Relaxed crystal structures

KInSe2 (I4/mcm), relaxed in PBE:
{"group": "I4/mcm", "cell": {"a": 8.266, "c": 7.035}, "sites": [["K", "4a", 0, 0, 0.25], ["In", "4b", 0, 0.5, 0.25], ["Se", "8h", 0.1696, 0.6696, 0]]}
